Relaxed point defects in SeS3P2Br2Zn8 (P1)

Each is one defect in a periodic cell, named by the atoms that it adds and removes. Nearby atoms may have rearranged, and its site needn't be the most stable one. Unless it was free, the lattice is the bulk crystal's, which may come from another functional.

Br in place of one Se atom (Br21P20S30Se9Zn80, charge +1), relaxed in r2SCAN:
160
Lattice="15.8452 0.004 0.0056 7.9163 -6.8061 -12.944 -7.9214 13.5839 -6.4601" pbc="T T T"
Zn 5.98 1.967 -17.1
Zn 13.91 1.96 -17.087
Zn 3.727 5.832 -17.133
Zn 11.651 5.836 -17.127
Zn 0.227 5.808 -16.966
Zn 8.155 5.83 -16.967
Zn 9.857 2.281 -16.722
Zn 17.756 2.278 -16.689
S 3.954 1.188 -16.202
P 7.926 1.156 -16.197
S 11.876 1.177 -16.196
P 15.837 1.153 -16.164
S 2.02 4.542 -16.177
Br 5.911 4.503 -16.154
S 9.938 4.547 -16.174
Br 13.831 4.507 -16.153
P -0.004 7.931 -16.165
P 7.916 7.949 -16.16
S 3.963 7.971 -16.175
S 11.881 7.978 -16.172
Zn 7.723 1.305 -13.954
Zn 10.186 -2.151 -13.927
Zn 17.93 -2.013 -13.858
Zn 12.133 0.94 -13.891
Zn 4.173 0.95 -13.894
Zn 15.611 1.036 -13.896
Zn 2.083 4.774 -13.863
Zn 10.005 4.8 -13.866
Zn -0.23 7.824 -13.894
Zn 7.692 7.833 -13.89
Zn 4.189 7.735 -13.848
Zn 12.111 7.73 -13.844
Zn 5.633 -2.438 -13.567
Zn 13.743 -2.325 -13.454
Zn 5.805 4.498 -13.466
Zn 13.734 4.477 -13.462
S 13.837 -4.578 -12.947
S 21.773 -4.601 -12.944
Br 9.894 -4.518 -12.946
Br 17.843 -4.529 -12.939
Br 7.917 -1.195 -12.926
Se 15.84 -1.203 -12.919
P 3.948 -1.098 -12.93
P 11.893 -1.102 -12.912
S 5.897 2.229 -12.93
Br 9.894 2.243 -12.923
S 13.837 2.22 -12.939
Br 1.992 2.252 -12.934
Se -0.008 5.584 -12.919
Se 7.915 5.59 -12.919
P 3.942 5.672 -12.926
P 11.874 5.663 -12.922
S -2.001 9.007 -12.934
S 5.919 9.009 -12.931
Br 9.911 9.05 -12.923
Br 1.983 9.051 -12.923
Zn 3.73 -0.956 -10.659
Zn 3.727 5.844 -10.657
Zn 11.651 5.843 -10.653
Zn 21.831 -4.858 -10.613
Zn 13.908 -4.832 -10.621
Zn 11.673 -0.958 -10.64
Zn 5.96 1.975 -10.595
Zn 13.909 1.972 -10.609
Zn -1.938 8.754 -10.607
Zn 5.986 8.755 -10.606
Zn 16.084 -0.963 -10.494
Zn 0.233 5.83 -10.494
Zn 8.159 5.83 -10.492
Zn 8.137 -1.002 -10.251
Zn 9.853 -4.553 -10.203
Zn 17.765 -4.52 -10.221
Zn 1.913 2.281 -10.213
Zn 9.86 2.276 -10.181
Zn 1.917 9.07 -10.2
Zn 9.842 9.065 -10.206
Br 5.944 -2.284 -9.71
S 9.96 -2.272 -9.706
Br 13.831 -2.281 -9.686
S 17.873 -2.246 -9.706
S 3.948 1.181 -9.707
P 7.91 1.178 -9.709
S 11.881 1.184 -9.702
P 15.837 1.156 -9.695
Br 5.913 4.508 -9.686
S 9.943 4.548 -9.694
Br 13.832 4.514 -9.673
S 2.019 4.55 -9.7
P -0.008 7.948 -9.688
P 7.916 7.948 -9.688
S 3.955 7.986 -9.708
S 11.878 7.984 -9.704
Br -2.006 11.311 -9.682
S 2.018 11.345 -9.696
Br 5.913 11.303 -9.674
S 9.947 11.337 -9.696
Zn 10.024 -2.042 -7.371
Zn 17.938 -2.023 -7.386
Zn 4.193 0.939 -7.381
Zn 12.11 0.935 -7.376
Zn 7.692 1.048 -7.429
Zn 15.613 1.037 -7.425
Zn 2.087 4.78 -7.386
Zn 10.016 4.783 -7.377
Zn 4.195 7.734 -7.39
Zn 12.112 7.745 -7.384
Zn -0.231 7.83 -7.419
Zn 7.693 7.832 -7.419
Zn -5.829 11.564 -7.391
Zn 2.089 11.574 -7.381
Zn 13.747 -2.325 -6.98
Zn 5.82 4.478 -6.984
Zn 13.737 4.481 -6.987
Zn -2.109 11.28 -6.99
Zn 5.818 11.264 -6.986
Zn 5.816 -2.321 -6.941
Se 7.925 -1.197 -6.462
Se 15.846 -1.204 -6.455
P 3.954 -1.126 -6.462
P 11.886 -1.131 -6.456
S 5.922 2.224 -6.471
S 13.838 2.224 -6.473
Br 1.991 2.256 -6.46
Br 9.906 2.259 -6.46
P 3.958 5.669 -6.464
P 11.884 5.679 -6.454
S -2.002 9.023 -6.474
S 5.921 9.014 -6.465
Br 1.992 9.054 -6.454
P -3.97 12.468 -6.458
Se -0.004 5.592 -6.436
Se 7.921 5.593 -6.444
Br 9.911 9.059 -6.449
Se -0.004 12.392 -6.447
Se 7.922 12.38 -6.444
P 3.959 12.456 -6.45
Zn 3.733 -0.96 -4.194
Zn 11.654 -0.956 -4.189
Zn 13.905 1.936 -4.162
Zn 3.75 5.838 -4.198
Zn 11.65 5.856 -4.192
Zn 5.989 1.969 -4.146
Zn 8.159 -0.956 -4.031
Zn 16.076 -0.98 -4.027
Zn 0.24 5.831 -4.017
Zn 8.161 5.839 -4.022
Zn 1.928 2.246 -3.773
Zn 9.841 2.287 -3.742
S 2.02 4.532 -3.251
P -0.006 1.145 -3.249
S 3.963 1.187 -3.25
P 7.918 1.165 -3.227
S 11.877 1.194 -3.246
Br -1.99 4.51 -3.188
Br 5.911 4.52 -3.205
S 9.951 4.56 -3.229
Zn -0.234 1.008 -0.989
Zn 7.696 1.046 -0.958
Zn 4.218 0.932 -0.941
Zn 12.108 0.925 -0.93

Se in place of one P atom (Br20P19S30Se11Zn80, charge +1), relaxed in r2SCAN:
160
Lattice="15.8452 0.004 0.0056 7.9163 -6.8061 -12.944 -7.9214 13.5839 -6.4601" pbc="T T T"
Zn 5.976 1.958 -17.089
Zn 13.908 1.969 -17.093
Zn 3.733 5.823 -17.129
Zn 11.651 5.844 -17.13
Zn 0.233 5.823 -16.966
Zn 8.151 5.827 -16.963
Zn 9.825 2.287 -16.701
Zn 17.76 2.278 -16.686
S 3.949 1.185 -16.183
P 7.911 1.151 -16.177
S 11.866 1.182 -16.188
P 15.834 1.156 -16.172
S 2.017 4.544 -16.173
Br 5.914 4.506 -16.154
S 9.94 4.551 -16.174
P -0.006 7.943 -16.165
P 7.915 7.947 -16.155
S 3.962 7.963 -16.17
S 11.88 7.982 -16.171
Br 13.83 4.502 -16.15
Zn 9.886 -2.128 -13.892
Zn 17.946 -2.033 -13.86
Zn 4.187 0.937 -13.865
Zn 7.671 1.036 -13.916
Zn 12.067 1.104 -13.892
Zn 15.625 1.054 -13.904
Zn 2.089 4.772 -13.859
Zn 10.006 4.808 -13.868
Zn -0.229 7.827 -13.894
Zn 7.693 7.831 -13.884
Zn 4.188 7.722 -13.841
Zn 12.113 7.734 -13.845
Zn 13.878 -2.393 -13.562
Zn 5.795 -2.338 -13.469
Zn 5.814 4.471 -13.464
Zn 13.738 4.486 -13.459
S 13.822 -4.59 -12.943
S 21.76 -4.581 -12.945
Br 9.934 -4.519 -12.943
Br 17.82 -4.534 -12.934
Se 7.907 -1.195 -12.916
Se 15.849 -1.184 -12.919
P 3.954 -1.126 -12.93
Se 11.885 -1.131 -12.932
S 5.918 2.216 -12.94
Br 9.936 2.23 -12.935
S 13.841 2.214 -12.928
Br 1.982 2.251 -12.927
Se -0.004 5.585 -12.919
Se 7.917 5.586 -12.916
P 3.954 5.657 -12.922
P 11.875 5.667 -12.923
S -1.999 9.007 -12.934
S 5.916 9.009 -12.93
Br 9.908 9.049 -12.92
Br 1.99 9.054 -12.927
Zn 3.735 -0.957 -10.66
Zn 3.732 5.842 -10.655
Zn 11.65 5.845 -10.655
Zn 13.904 -4.857 -10.615
Zn 5.984 -4.834 -10.622
Zn 5.987 1.967 -10.61
Zn 13.925 1.991 -10.589
Zn -1.937 8.754 -10.608
Zn 5.986 8.756 -10.603
Zn 8.147 -0.971 -10.488
Zn 11.701 -0.981 -10.488
Zn 16.099 -0.96 -10.489
Zn 0.241 5.832 -10.495
Zn 8.159 5.831 -10.49
Zn 9.857 -4.545 -10.195
Zn 17.765 -4.523 -10.216
Zn 1.929 2.279 -10.202
Zn 9.84 2.28 -10.19
Zn 1.918 9.071 -10.203
Zn 9.841 9.067 -10.203
Br 5.922 -2.283 -9.692
S 9.94 -2.257 -9.713
Br 13.815 -2.269 -9.708
S 17.869 -2.249 -9.702
S 3.961 1.185 -9.71
P 7.918 1.153 -9.697
S 11.888 1.192 -9.715
P 15.848 1.157 -9.688
Br 5.918 4.511 -9.677
S 9.945 4.548 -9.695
Br 13.834 4.512 -9.68
S 2.023 4.55 -9.696
P -0.006 7.95 -9.691
P 7.915 7.95 -9.687
S 3.955 7.986 -9.707
S 11.879 7.984 -9.702
Br -2.004 11.305 -9.678
S 2.023 11.343 -9.694
Br 5.911 11.309 -9.679
S 9.942 11.341 -9.697
Zn 10.007 -2.025 -7.377
Zn 17.937 -2.023 -7.383
Zn 4.194 0.933 -7.388
Zn 7.694 1.037 -7.427
Zn 12.116 0.956 -7.371
Zn 15.618 1.036 -7.418
Zn 2.095 4.782 -7.382
Zn 10.017 4.782 -7.377
Zn 4.192 7.744 -7.389
Zn 12.114 7.737 -7.381
Zn -0.23 7.832 -7.422
Zn 7.693 7.835 -7.418
Zn -5.83 11.563 -7.391
Zn 2.091 11.574 -7.38
Zn 5.822 -2.327 -6.984
Zn 5.816 4.478 -6.99
Zn 13.741 4.481 -6.976
Zn -2.102 11.263 -6.987
Zn 5.813 11.28 -6.987
Zn 13.729 -2.318 -6.933
Se 7.92 -1.201 -6.451
Se 15.841 -1.206 -6.451
P 3.96 -1.133 -6.468
P 11.869 -1.114 -6.461
S 5.92 2.222 -6.472
S 13.846 2.227 -6.467
Br 1.993 2.259 -6.451
Br 9.918 2.26 -6.462
P 3.962 5.678 -6.456
S -2.002 9.013 -6.468
S 5.918 9.024 -6.468
P -3.964 12.452 -6.453
P 3.955 12.47 -6.453
Se 0 5.592 -6.447
Se 7.921 5.593 -6.445
P 11.882 5.674 -6.449
Br 1.99 9.059 -6.446
Br 9.911 9.056 -6.449
Se -0.003 12.387 -6.443
Se 7.922 12.387 -6.442
Zn 3.732 -0.97 -4.202
Zn 11.651 -0.948 -4.189
Zn 5.99 1.936 -4.162
Zn 3.732 5.849 -4.195
Zn 11.658 5.852 -4.182
Zn 13.905 1.969 -4.142
Zn 8.159 -0.964 -4.025
Zn 16.076 -0.964 -4.025
Zn 0.229 5.833 -4.026
Zn 8.191 5.851 -4.036
Zn 1.927 2.258 -3.76
Zn 9.843 2.28 -3.745
S 3.963 1.18 -3.257
P -0.007 1.156 -3.236
P 7.919 1.16 -3.227
S 11.877 1.198 -3.243
Br -2.001 4.516 -3.208
S 2.034 4.545 -3.237
Br 5.906 4.527 -3.187
S 9.95 4.554 -3.228
Zn 4.208 0.908 -0.951
Zn -0.253 1.018 -0.976
Zn 7.699 1.037 -0.958
Zn 12.112 0.946 -0.924

Br in place of one S atom (Br21P20S29Se10Zn80, charge +1), relaxed in r2SCAN:
160
Lattice="15.8452 0.004 0.0056 7.9163 -6.8061 -12.944 -7.9214 13.5839 -6.4601" pbc="T T T"
Zn 3.761 5.492 -17.209
Zn 13.9 1.951 -17.086
Zn 11.66 5.823 -17.123
Zn 0.23 5.79 -16.997
Zn 8.19 5.82 -16.992
Zn 17.757 2.218 -16.683
Zn 9.839 2.26 -16.688
P 7.915 1.143 -16.169
P 15.823 1.134 -16.166
S 3.954 1.169 -16.178
S 11.871 1.184 -16.184
S 1.99 4.498 -16.15
S 9.944 4.534 -16.168
Br 13.842 4.501 -16.151
P -0.048 7.896 -16.16
Br 3.953 7.973 -16.166
S 11.882 7.961 -16.159
Br 5.91 4.497 -16.147
P 7.972 7.921 -16.133
Zn 10 -1.987 -13.88
Zn 17.933 -2.024 -13.86
Zn 4.187 0.924 -13.856
Zn 7.692 1.034 -13.9
Zn 12.109 0.956 -13.867
Zn 15.612 1.034 -13.897
Zn 10.017 4.764 -13.851
Zn -0.254 7.82 -13.885
Zn 7.708 7.826 -13.866
Zn 2.065 4.745 -13.828
Zn 12.113 7.724 -13.836
Zn 5.806 -2.329 -13.47
Zn 13.74 -2.282 -13.502
Zn 13.729 4.465 -13.452
Zn 4.17 7.765 -13.516
Zn 5.833 4.458 -13.421
S 13.851 -4.55 -12.985
P 11.874 -1.118 -12.953
S 21.758 -4.581 -12.939
Br 9.905 -4.527 -12.927
Br 17.827 -4.543 -12.921
Se 7.909 -1.208 -12.926
Se 15.844 -1.204 -12.917
P 3.951 -1.139 -12.931
S 5.917 2.206 -12.935
S 13.843 2.215 -12.934
Br 1.985 2.25 -12.928
Br 9.906 2.257 -12.926
Se -0.013 5.589 -12.916
P 3.947 5.613 -12.905
Se 7.919 5.589 -12.91
P 11.876 5.66 -12.917
S -2.006 9.011 -12.928
S 5.958 9.045 -12.898
Br 1.993 9.059 -12.931
Br 9.913 9.051 -12.918
Zn 14.176 -4.667 -10.727
Zn 3.736 -0.958 -10.662
Zn 11.659 -0.918 -10.698
Zn 21.801 -4.846 -10.623
Zn 5.976 1.963 -10.608
Zn 13.908 1.97 -10.609
Zn 3.746 5.798 -10.624
Zn 11.661 5.836 -10.647
Zn -1.932 8.75 -10.603
Zn 6.005 8.784 -10.553
Zn 16.104 -0.953 -10.502
Zn 8.134 -0.934 -10.512
Zn 0.234 5.821 -10.485
Zn 8.161 5.828 -10.481
Zn 9.563 -4.353 -10.358
Zn 17.807 -4.518 -10.203
Zn 1.924 2.264 -10.204
Zn 9.84 2.283 -10.21
Zn 1.934 9.063 -10.165
Zn 9.858 9.06 -10.199
Br 5.923 -2.302 -9.695
Br 13.837 -2.297 -9.698
S 9.943 -2.203 -9.716
S 17.872 -2.248 -9.699
S 3.954 1.18 -9.706
P 7.912 1.173 -9.693
S 11.877 1.192 -9.709
P 15.837 1.156 -9.695
S 2.013 4.537 -9.689
Br 5.916 4.51 -9.676
Br 13.84 4.509 -9.679
S 9.947 4.551 -9.695
P 0.003 7.946 -9.696
P 7.934 7.948 -9.679
S 3.967 7.963 -9.707
S 11.887 7.979 -9.698
Br -1.998 11.302 -9.688
S 2.027 11.343 -9.694
Br 5.916 11.311 -9.672
S 9.946 11.338 -9.708
Zn 10.004 -1.991 -7.391
Zn 17.938 -2.017 -7.384
Zn 4.19 0.943 -7.386
Zn 7.694 1.041 -7.424
Zn 12.114 0.965 -7.384
Zn 15.618 1.047 -7.425
Zn 2.091 4.772 -7.374
Zn 10.014 4.778 -7.379
Zn 4.193 7.729 -7.375
Zn 12.117 7.727 -7.38
Zn -0.224 7.826 -7.426
Zn 7.702 7.826 -7.413
Zn -5.834 11.548 -7.411
Zn 2.102 11.566 -7.379
Zn 5.808 -2.32 -6.997
Zn 13.743 -2.28 -6.966
Zn 5.824 4.473 -6.972
Zn 13.743 4.48 -6.981
Zn -2.083 11.25 -7.03
Zn 5.816 11.261 -6.973
Se 7.913 -1.207 -6.456
Se 15.847 -1.192 -6.451
P 3.956 -1.124 -6.463
P 11.872 -1.108 -6.467
S 5.92 2.218 -6.463
S 13.848 2.226 -6.463
Br 1.99 2.259 -6.453
Br 9.913 2.264 -6.459
P 3.961 5.665 -6.457
P 11.881 5.667 -6.453
S -1.998 9.009 -6.469
S 5.927 9.011 -6.464
Br 1.989 9.058 -6.458
P -3.948 12.446 -6.507
Se -0.002 12.39 -6.454
Se 7.93 12.382 -6.458
Se -0.002 5.593 -6.445
Se 7.923 5.591 -6.438
Br 9.92 9.063 -6.444
P 3.964 12.462 -6.447
Zn 3.734 -0.95 -4.194
Zn 11.655 -0.945 -4.191
Zn 3.732 5.848 -4.19
Zn 11.661 5.835 -4.184
Zn -1.933 8.724 -4.152
Zn 5.987 1.965 -4.141
Zn 13.908 1.973 -4.137
Zn 8.165 -0.963 -4.032
Zn 16.084 -0.957 -4.027
Zn 0.233 5.828 -4.024
Zn 8.159 5.821 -4.018
Zn 1.922 2.277 -3.746
Zn 9.852 2.281 -3.746
P -0.003 1.158 -3.232
S 3.957 1.19 -3.226
P 7.925 1.16 -3.242
S 11.881 1.191 -3.236
Br -2.006 4.51 -3.212
Br 5.91 4.509 -3.217
S 2.023 4.551 -3.237
S 9.948 4.551 -3.227
Zn -0.249 1.03 -0.972
Zn 7.718 1.04 -0.979
Zn 4.201 0.95 -0.915
Zn 12.113 0.939 -0.918

S in place of one Br atom (Br19P20S31Se10Zn80, charge -1), relaxed in r2SCAN:
160
Lattice="15.8452 0.004 0.0056 7.9163 -6.8061 -12.944 -7.9214 13.5839 -6.4601" pbc="T T T"
Zn 5.984 1.952 -17.082
Zn 13.905 1.956 -17.077
Zn 3.724 5.841 -17.148
Zn 11.659 5.83 -17.131
Zn 0.251 5.845 -16.991
Zn 8.157 5.826 -16.962
Zn 9.842 2.262 -16.674
Zn 17.762 2.274 -16.671
P 7.917 1.138 -16.173
P 15.839 1.145 -16.169
S 3.951 1.174 -16.179
S 11.875 1.175 -16.186
S 2.019 4.54 -16.17
Br 5.917 4.495 -16.152
S 9.943 4.542 -16.171
P 7.915 7.947 -16.166
P 0.039 7.971 -16.196
S 3.932 7.984 -16.202
S 11.885 7.975 -16.184
Br 13.838 4.502 -16.149
Zn 4.191 0.924 -13.855
Zn 12.098 0.903 -13.866
Zn 7.701 1.007 -13.9
Zn 15.611 1.03 -13.899
Zn 2.086 4.773 -13.86
Zn 10.014 4.769 -13.853
Zn 4.173 7.736 -13.899
Zn 12.125 7.733 -13.867
Zn -0.207 7.844 -13.939
Zn 7.687 7.829 -13.898
Zn 10.032 -2.323 -13.752
Zn 17.938 -2.04 -13.845
Zn 5.81 4.465 -13.459
Zn 13.739 4.463 -13.455
Zn 5.833 -2.327 -13.412
Zn 13.722 -2.33 -13.405
S 21.818 -4.582 -12.963
S 9.909 -4.537 -12.957
S 13.792 -4.589 -12.942
Br 17.833 -4.542 -12.932
Se 7.946 -1.22 -12.933
P 11.841 -1.152 -12.948
Se 15.842 -1.205 -12.918
P 3.954 -1.137 -12.928
S 5.923 2.209 -12.94
S 13.83 2.204 -12.942
Br 1.986 2.254 -12.928
Br 9.908 2.264 -12.927
Se -0.01 5.597 -12.93
Se 7.917 5.588 -12.917
P 3.956 5.674 -12.94
P 11.882 5.669 -12.931
S -1.991 9.008 -12.946
S 5.909 9.006 -12.938
Br 1.993 9.05 -12.915
Br 9.915 9.05 -12.925
Zn 6.01 -4.866 -10.654
Zn 3.737 -0.966 -10.658
Zn 11.636 -0.972 -10.681
Zn 3.731 5.842 -10.669
Zn 11.657 5.841 -10.66
Zn 13.889 -4.859 -10.63
Zn 9.833 -4.525 -10.58
Zn 5.985 1.953 -10.614
Zn 13.9 1.951 -10.617
Zn -1.936 8.758 -10.617
Zn 5.981 8.759 -10.611
Zn 8.182 -0.967 -10.517
Zn 16.076 -0.972 -10.493
Zn 0.235 5.832 -10.504
Zn 8.161 5.831 -10.493
Zn 17.768 -4.526 -10.224
Zn 1.917 2.274 -10.211
Zn 9.844 2.272 -10.208
Zn 1.919 9.069 -10.211
Zn 9.844 9.078 -10.198
Br 5.908 -2.284 -9.682
S 9.941 -2.282 -9.736
Br 13.845 -2.287 -9.68
S 17.865 -2.247 -9.696
S 3.95 1.185 -9.711
P 7.918 1.152 -9.701
S 11.875 1.179 -9.712
P 15.837 1.155 -9.702
Br 5.912 4.51 -9.681
Br 13.839 4.508 -9.678
S 2.021 4.553 -9.706
S 9.947 4.551 -9.698
P -0.007 7.948 -9.693
S 3.953 7.977 -9.699
P 7.917 7.952 -9.696
S 11.879 7.98 -9.701
Br -2.002 11.297 -9.692
S 2.022 11.342 -9.698
Br 5.912 11.299 -9.686
S 9.95 11.343 -9.69
Zn 10.013 -2.045 -7.435
Zn 17.933 -2.012 -7.379
Zn 4.19 0.937 -7.387
Zn 12.114 0.932 -7.391
Zn 7.693 1.034 -7.431
Zn 15.615 1.035 -7.43
Zn 2.091 4.782 -7.387
Zn 10.02 4.779 -7.378
Zn 4.196 7.738 -7.374
Zn 12.118 7.743 -7.374
Zn -0.234 7.837 -7.422
Zn 7.696 7.836 -7.424
Zn -5.824 11.58 -7.366
Zn 2.095 11.582 -7.381
Zn 5.816 -2.315 -6.998
Zn 13.739 -2.318 -6.997
Zn 5.813 4.469 -6.971
Zn 13.75 4.471 -6.966
Zn -2.116 11.302 -6.988
Zn 5.852 11.294 -6.972
Se 7.928 -1.207 -6.459
P 3.956 -1.126 -6.456
P 11.868 -1.137 -6.476
S 5.921 2.213 -6.462
S 13.843 2.213 -6.462
Br 1.99 2.266 -6.496
Br 9.913 2.265 -6.456
P 3.957 5.672 -6.451
P 11.888 5.673 -6.453
S -2.005 9.032 -6.465
S 5.93 9.024 -6.461
Br 1.991 9.06 -6.456
Se 7.933 12.428 -6.46
P -3.96 12.506 -6.472
P 3.968 12.462 -6.456
Se 15.839 -1.197 -6.438
Se 0.001 5.599 -6.439
Se 7.921 5.593 -6.448
Br 9.914 9.047 -6.448
Se 0.003 12.392 -6.443
Zn 11.655 -0.955 -4.204
Zn 3.731 -0.927 -4.184
Zn 3.723 5.822 -4.173
Zn 11.672 5.836 -4.178
Zn 5.959 1.958 -4.122
Zn 13.929 1.965 -4.124
Zn 8.158 -0.959 -4.03
Zn 16.091 -0.94 -4.008
Zn 0.269 5.807 -3.995
Zn 8.156 5.824 -4.017
Zn 1.928 2.275 -3.768
Zn 9.852 2.27 -3.721
P 0.009 1.169 -3.205
S 3.943 1.192 -3.217
P 7.912 1.162 -3.228
S 11.887 1.182 -3.24
Br -2.008 4.519 -3.213
S 2.038 4.533 -3.2
Br 5.924 4.516 -3.212
S 9.951 4.552 -3.225
Zn 7.628 1.043 -0.962
Zn 12.183 0.939 -0.919
Zn 0.054 1.206 -0.888
Zn 3.909 1.095 -0.796

Se in place of one Br atom (Br19P20S30Se11Zn80, charge -1), relaxed in r2SCAN:
160
Lattice="15.8452 0.004 0.0056 7.9163 -6.8061 -12.944 -7.9214 13.5839 -6.4601" pbc="T T T"
Zn 5.98 1.958 -17.082
Zn 13.903 1.957 -17.074
Zn 11.651 5.837 -17.125
Zn 3.737 5.854 -17.13
Zn 0.239 5.824 -16.964
Zn 8.153 5.833 -16.965
Zn 9.844 2.267 -16.673
Zn 17.762 2.274 -16.673
P 7.914 1.147 -16.171
S 3.951 1.176 -16.181
S 11.874 1.176 -16.175
P 15.838 1.151 -16.164
S 2.026 4.543 -16.174
Br 5.909 4.494 -16.154
S 9.94 4.543 -16.168
P -0.004 7.943 -16.164
P 7.895 7.945 -16.177
S 3.967 7.975 -16.18
S 11.88 7.974 -16.168
Br 13.835 4.507 -16.15
Zn 4.186 0.93 -13.855
Zn 7.695 1.032 -13.898
Zn 15.614 1.023 -13.888
Zn 2.092 4.772 -13.855
Zn 10.01 4.774 -13.85
Zn 4.216 7.742 -13.87
Zn -0.224 7.832 -13.893
Zn 7.676 7.839 -13.907
Zn 10.022 -2.021 -13.848
Zn 17.911 -2.014 -13.847
Zn 12.113 0.923 -13.843
Zn 12.11 7.742 -13.846
Zn 13.735 -2.314 -13.466
Zn 5.815 4.473 -13.452
Zn 5.811 -2.322 -13.448
Zn 13.737 4.464 -13.442
S 13.845 -4.568 -12.933
S 21.763 -4.579 -12.937
Br 9.904 -4.542 -12.932
Br 17.833 -4.537 -12.934
Se 7.917 -1.205 -12.922
Se 15.834 -1.198 -12.913
P 3.947 -1.134 -12.932
P 11.875 -1.13 -12.913
S 5.919 2.214 -12.941
S 13.842 2.215 -12.931
Br 1.995 2.263 -12.938
Br 9.906 2.262 -12.929
Se -0.007 5.588 -12.919
Se 7.918 5.594 -12.918
P 3.957 5.675 -12.933
P 11.881 5.67 -12.927
S -2 9.015 -12.936
Br 1.986 9.048 -12.913
S 5.921 9.031 -12.935
Br 9.919 9.057 -12.911
Zn 3.699 -0.964 -10.661
Zn 3.731 5.84 -10.663
Zn 11.655 5.838 -10.655
Zn 5.985 -4.828 -10.612
Zn 11.867 -1.082 -10.596
Zn 13.914 1.943 -10.595
Zn 5.99 1.954 -10.613
Zn -1.938 8.756 -10.611
Zn 5.985 8.767 -10.63
Zn 13.919 -4.601 -10.542
Zn 8.204 -0.967 -10.499
Zn 0.236 5.827 -10.493
Zn 8.162 5.831 -10.495
Zn 15.876 -1.078 -10.412
Zn 9.863 -4.52 -10.175
Zn 17.75 -4.513 -10.169
Zn 1.919 2.257 -10.211
Zn 9.871 2.251 -10.2
Zn 1.921 9.069 -10.215
Zn 9.842 9.075 -10.212
Br 5.914 -2.284 -9.688
Se 13.837 -2.285 -9.697
S 9.965 -2.246 -9.709
S 17.841 -2.235 -9.702
P 15.855 1.127 -9.714
S 3.962 1.182 -9.713
P 7.924 1.153 -9.702
S 11.884 1.169 -9.715
S 2.023 4.544 -9.704
Br 5.914 4.51 -9.678
S 9.945 4.544 -9.701
Br 13.838 4.523 -9.677
P -0.005 7.95 -9.693
S 3.956 7.983 -9.708
P 7.914 7.954 -9.697
S 11.878 7.983 -9.7
Br -2.007 11.301 -9.682
S 2.027 11.342 -9.694
Br 5.92 11.3 -9.663
S 9.942 11.348 -9.692
Zn 10.035 -2.001 -7.4
Zn 17.915 -1.988 -7.394
Zn 4.188 0.942 -7.392
Zn 12.119 0.905 -7.405
Zn 7.699 1.037 -7.432
Zn 15.61 1.019 -7.448
Zn 2.092 4.772 -7.388
Zn 10.016 4.77 -7.385
Zn 4.194 7.738 -7.389
Zn 12.115 7.734 -7.38
Zn -0.229 7.831 -7.424
Zn 7.693 7.837 -7.427
Zn -5.83 11.578 -7.384
Zn 2.09 11.579 -7.38
Zn 13.725 -2.319 -7.239
Zn 5.814 -2.307 -7.001
Zn 5.819 4.476 -6.979
Zn 13.742 4.464 -6.98
Zn -2.106 11.278 -6.982
Zn 5.818 11.273 -6.984
Se 7.923 -1.201 -6.455
P 3.952 -1.123 -6.467
P 11.909 -1.149 -6.453
S 5.923 2.218 -6.472
S 13.841 2.214 -6.469
Br 1.993 2.269 -6.457
Br 9.912 2.266 -6.453
Se 7.923 5.6 -6.452
P 3.957 5.674 -6.462
P 11.883 5.667 -6.457
S -2.002 9.016 -6.466
S 5.922 9.017 -6.457
Br 1.993 9.057 -6.455
Br 9.914 9.06 -6.453
P -3.964 12.473 -6.458
P 3.96 12.468 -6.45
Se 15.82 -1.209 -6.447
Se -0.002 5.592 -6.449
Se -0.003 12.39 -6.447
Se 7.919 12.391 -6.437
Zn 11.67 -0.961 -4.199
Zn 3.73 -0.947 -4.197
Zn 3.738 5.841 -4.188
Zn 11.657 5.844 -4.187
Zn 5.988 1.968 -4.143
Zn 13.909 1.961 -4.149
Zn 8.166 -0.958 -4.034
Zn 16.074 -0.959 -4.045
Zn 0.241 5.83 -4.023
Zn 8.161 5.835 -4.023
Zn 1.924 2.276 -3.739
Zn 9.847 2.277 -3.735
P -0.004 1.156 -3.231
S 3.96 1.191 -3.237
P 7.919 1.158 -3.225
S 11.881 1.188 -3.237
Br -2.007 4.515 -3.214
Br 5.919 4.517 -3.243
S 2.025 4.553 -3.229
S 9.947 4.556 -3.229
Zn -0.221 1.047 -0.96
Zn 7.682 1.059 -0.95
Zn 4.21 0.968 -0.902
Zn 12.109 0.955 -0.912
